Relaxed structures: I4/mcm Ni2B(101) on P63/mmc La(0001)

6 cells of Ni2B(101) on 8 of La(0001), with [10-1] along [1-100]; the film is strained by +1.6% and +0.4% in the plane and −0.8% along its normal. The learned potential PET-MAD placed the film on the substrate, for up to three pairs of terminations. DFT then relaxed up to 6 Å on each side of the interface, with the rest of the substrate held and the rest of the film rigid, and the same atoms of each slab alone.

The strained slab of I4/mcm Ni2B(101) alone (42 B and 84 Ni atoms), relaxed in r2SCAN+rVV10:
126
Lattice="0 6.4957 0 -15.0011 0 0 0 0 23.04" pbc="T T F"
Ni -12.772 2.326 6.602
Ni -7.771 2.326 6.601
Ni -2.771 2.326 6.601
Ni -10.272 5.574 6.602
Ni -5.271 5.574 6.601
Ni -0.271 5.574 6.601
B -11.916 0.418 6.873
B -6.916 0.418 6.874
B -1.915 0.418 6.874
B -14.417 3.666 6.874
B -9.416 3.666 6.874
B -4.416 3.666 6.873
Ni -10.335 1.725 7.019
Ni -5.334 1.724 7.019
Ni -0.334 1.725 7.019
Ni -12.835 4.972 7.019
Ni -7.834 4.973 7.019
Ni -2.834 4.972 7.019
Ni -13.603 0.473 8.062
Ni -8.603 0.473 8.062
Ni -3.602 0.473 8.062
Ni -11.103 3.721 8.062
Ni -6.102 3.721 8.062
Ni -1.102 3.721 8.062
B -11.924 1.784 8.333
B -6.924 1.783 8.333
B -1.923 1.783 8.333
B -14.424 5.031 8.333
B -9.424 5.031 8.333
B -4.423 5.031 8.333
Ni -13.593 3.093 8.649
Ni -8.593 3.093 8.649
Ni -3.592 3.093 8.649
Ni -11.093 6.341 8.649
Ni -6.093 6.341 8.649
Ni -1.092 6.341 8.649
Ni -10.282 1.839 9.679
Ni -5.282 1.839 9.679
Ni -0.281 1.839 9.679
Ni -12.782 5.087 9.679
Ni -7.782 5.087 9.679
Ni -2.782 5.087 9.679
B -11.923 3.158 9.945
B -6.923 3.158 9.945
B -1.923 3.158 9.945
B -14.424 6.406 9.945
B -9.423 6.406 9.945
B -4.423 6.406 9.945
Ni -12.781 1.225 10.19
Ni -7.78 1.225 10.19
Ni -2.78 1.225 10.19
Ni -10.28 4.473 10.19
Ni -5.28 4.473 10.19
Ni -0.28 4.473 10.19
Ni -13.586 3.218 11.257
Ni -8.586 3.218 11.257
Ni -3.586 3.218 11.257
Ni -11.086 6.466 11.257
Ni -6.086 6.466 11.257
Ni -1.085 6.466 11.257
B -14.435 1.287 11.521
B -9.435 1.287 11.521
B -4.434 1.287 11.521
B -11.935 4.535 11.521
B -6.935 4.535 11.521
B -1.934 4.535 11.521
Ni -11.09 2.603 11.785
Ni -6.089 2.603 11.785
Ni -1.089 2.603 11.785
Ni -13.59 5.85 11.785
Ni -8.59 5.85 11.785
Ni -3.589 5.85 11.785
Ni -12.779 1.344 12.846
Ni -7.779 1.344 12.846
Ni -2.778 1.344 12.846
Ni -10.279 4.592 12.846
Ni -5.279 4.592 12.846
Ni -0.278 4.592 12.846
B -14.428 2.661 13.106
B -9.428 2.661 13.106
B -4.427 2.661 13.106
B -11.928 5.909 13.106
B -6.928 5.909 13.106
B -1.927 5.909 13.106
Ni -10.277 0.733 13.351
Ni -5.276 0.733 13.351
Ni -0.276 0.733 13.351
Ni -12.777 3.981 13.351
Ni -7.777 3.981 13.351
Ni -2.776 3.981 13.351
Ni -11.104 2.719 14.379
Ni -6.104 2.719 14.379
Ni -1.103 2.719 14.379
Ni -13.604 5.966 14.379
Ni -8.604 5.966 14.379
Ni -3.603 5.966 14.379
B -11.927 0.791 14.709
B -6.926 0.791 14.709
B -1.926 0.791 14.709
B -14.427 4.038 14.709
B -9.427 4.038 14.709
B -4.426 4.038 14.709
Ni -13.612 2.1 14.98
Ni -8.612 2.1 14.98
Ni -3.611 2.1 14.98
Ni -11.112 5.348 14.98
Ni -6.112 5.348 14.98
Ni -1.111 5.348 14.98
Ni -10.345 0.848 16.029
Ni -5.345 0.848 16.029
Ni -0.345 0.848 16.029
Ni -12.845 4.096 16.029
Ni -7.845 4.096 16.029
Ni -2.845 4.096 16.029
B -11.923 2.165 16.18
B -6.922 2.165 16.18
B -1.922 2.165 16.18
B -14.423 5.413 16.18
B -9.422 5.413 16.18
B -4.422 5.413 16.18
Ni -12.79 0.267 16.429
Ni -7.79 0.267 16.429
Ni -2.789 0.267 16.429
Ni -10.29 3.515 16.429
Ni -5.29 3.515 16.429
Ni -0.289 3.515 16.429
